Relaxed point defects in Ba3Zn2Ga (C2/c)

Each is one defect in a periodic cell, named by the atoms that it adds and removes. Nearby atoms may have rearranged, and its site needn't be the most stable one. Unless it was free, the lattice is the bulk crystal's, which may come from another functional.

One Ba vacancy (Ba23Ga8Zn16), relaxed in PBEsol:
47
Lattice="1.3907 -10.9304 -6.7989 -2.7814 0 13.5978 -11.9269 0 6.8135" pbc="T T T"
Ba -2.914 -9.87 -2.788
Ba -1.655 -4.449 -0.654
Ba -6.927 -9.87 -0.597
Zn -1.663 -7.764 -0.548
Zn -3.686 -8.716 0.51
Ba -0.348 -9.909 1.7
Ga -5.645 -7.693 1.659
Ba -5.626 -4.369 1.692
Ga -0.348 -2.416 1.7
Ba -2.381 -6.588 2.721
Zn -2.344 -3.294 2.853
Zn -7.51 -8.646 2.972
Zn -4.32 -2.271 3.946
Ba -4.354 -9.861 3.954
Zn -9.62 -7.873 3.968
Ba -9.58 -4.413 4.029
Ga -1.071 -8.677 4.968
Ba -6.311 -6.491 5.106
Ga -6.311 -3.197 5.106
Ga -11.551 -8.677 5.245
Zn -3.003 -7.873 6.245
Ba -3.043 -4.413 6.184
Ba -8.268 -9.861 6.259
Zn -8.303 -2.271 6.267
Zn -5.112 -8.646 7.241
Zn -10.279 -3.294 7.36
Ba -4.999 -1.119 7.417
Ba -10.242 -6.588 7.492
Ba -6.997 -4.369 8.521
Ga -1.738 -2.292 8.499
Ga -6.977 -7.693 8.554
Ba -3.654 -6.756 9.54
Ba -9.194 -1.039 9.575
Zn -8.937 -8.716 9.703
Zn -3.703 -3.26 9.663
Zn -10.959 -7.764 10.761
Zn -5.702 -2.257 10.768
Ba -10.968 -4.449 10.867
Ba -12.923 -1.052 11.77
Ba -7.702 -6.541 11.905
Ga -7.702 -3.161 11.905
Ba -2.48 -1.052 12.041
Zn -9.702 -2.257 13.043
Zn -11.7 -3.26 14.148
Ba -6.209 -1.039 14.236
Ba -11.75 -6.756 14.27
Ba -10.405 -1.119 16.394

One Zn vacancy (Ba24Ga8Zn15), relaxed in PBEsol:
47
Lattice="1.3907 -10.9304 -6.7989 -2.7814 0 13.5978 -11.9269 0 6.8135" pbc="T T T"
Ba -2.955 -9.834 -2.829
Ba -6.904 -9.862 -0.617
Zn -1.581 -7.733 -0.569
Ba -1.657 -4.379 -0.572
Zn -3.587 -8.691 0.533
Ba -0.358 -9.859 1.746
Ga -5.562 -7.691 1.685
Ba -5.608 -4.357 1.684
Ba -10.789 -9.743 1.871
Zn -7.528 -8.719 2.818
Ba -2.343 -6.543 2.833
Zn -2.311 -3.174 2.865
Ba -4.269 -9.843 4.025
Ba -9.607 -4.507 4.022
Zn -4.343 -2.272 3.957
Ga -11.469 -8.505 5.043
Ba -6.25 -6.552 5.086
Ga -6.325 -3.248 5.082
Ba -1.093 -1.026 5.135
Ba -8.399 -9.737 6.06
Ba -3.03 -4.383 6.218
Zn -8.312 -2.313 6.219
Zn -2.983 -7.738 6.311
Zn -5.035 -8.651 7.347
Zn -10.322 -3.208 7.363
Ba -5.015 -1.112 7.402
Ba -10.311 -6.535 7.487
Ga -7.056 -7.726 8.442
Ba -7.026 -4.4 8.488
Ga -12.268 -2.187 8.536
Zn -8.996 -8.681 9.649
Ba -3.821 -6.525 9.583
Ba -8.973 -1.115 9.585
Zn -3.713 -3.205 9.667
Zn -10.987 -7.717 10.785
Ba -10.972 -4.341 10.822
Zn -5.72 -2.289 10.766
Ga -12.955 -8.686 11.948
Ba -7.707 -6.548 11.882
Ga -7.709 -3.212 11.916
Zn -9.695 -2.208 13.03
Zn -11.69 -3.208 14.145
Ba -11.614 -6.553 14.174
Ba -6.387 -1.052 14.201
Ga -13.648 -2.275 15.355
Ba -10.419 -1.107 16.376
Ba -14.355 -1.088 18.752

One Ga vacancy (Ba24Ga7Zn16), relaxed in PBEsol:
47
Lattice="1.3907 -10.9304 -6.7989 -2.7814 0 13.5978 -11.9269 0 6.8135" pbc="T T T"
Ba 1.043 -9.819 -5.099
Ba -2.895 -9.858 -2.761
Ba -6.945 -9.858 -0.623
Ba -1.666 -4.376 -0.562
Zn -1.607 -7.753 -0.507
Zn -3.626 -8.68 0.583
Ba -0.348 -9.952 1.7
Ga -5.613 -7.716 1.698
Ba -5.572 -4.363 1.741
Ga -0.348 -2.23 1.7
Zn -7.604 -8.65 2.847
Ba -2.343 -6.555 2.843
Zn -2.312 -3.197 2.873
Ba -9.66 -4.289 3.833
Zn -9.615 -7.681 3.946
Ba -4.321 -9.822 4.026
Zn -4.28 -2.277 4.042
Ga -11.564 -8.708 5.121
Ga -1.058 -8.708 5.092
Ba -6.311 -6.515 5.106
Ga -6.311 -3.206 5.106
Ba -8.301 -9.822 6.187
Zn -8.342 -2.277 6.171
Zn -3.007 -7.681 6.267
Ba -2.962 -4.289 6.38
Zn -10.31 -3.197 7.34
Zn -5.018 -8.65 7.366
Ba -10.279 -6.555 7.37
Ba -5.098 -1.078 7.413
Ga -7.01 -7.716 8.515
Ba -7.05 -4.363 8.472
Zn -8.997 -8.68 9.63
Ba -3.794 -6.563 9.642
Zn -3.716 -3.185 9.639
Ba -9.02 -1.074 9.585
Zn -11.015 -7.753 10.72
Ba -10.956 -4.376 10.775
Zn -5.726 -2.213 10.754
Ba -7.702 -6.559 11.905
Ga -7.702 -3.213 11.905
Ba -12.916 -1.079 11.861
Ba -2.488 -1.079 11.95
Zn -9.678 -2.213 13.057
Ba -11.609 -6.563 14.168
Zn -11.688 -3.185 14.172
Ba -6.384 -1.074 14.226
Ba -10.306 -1.078 16.398
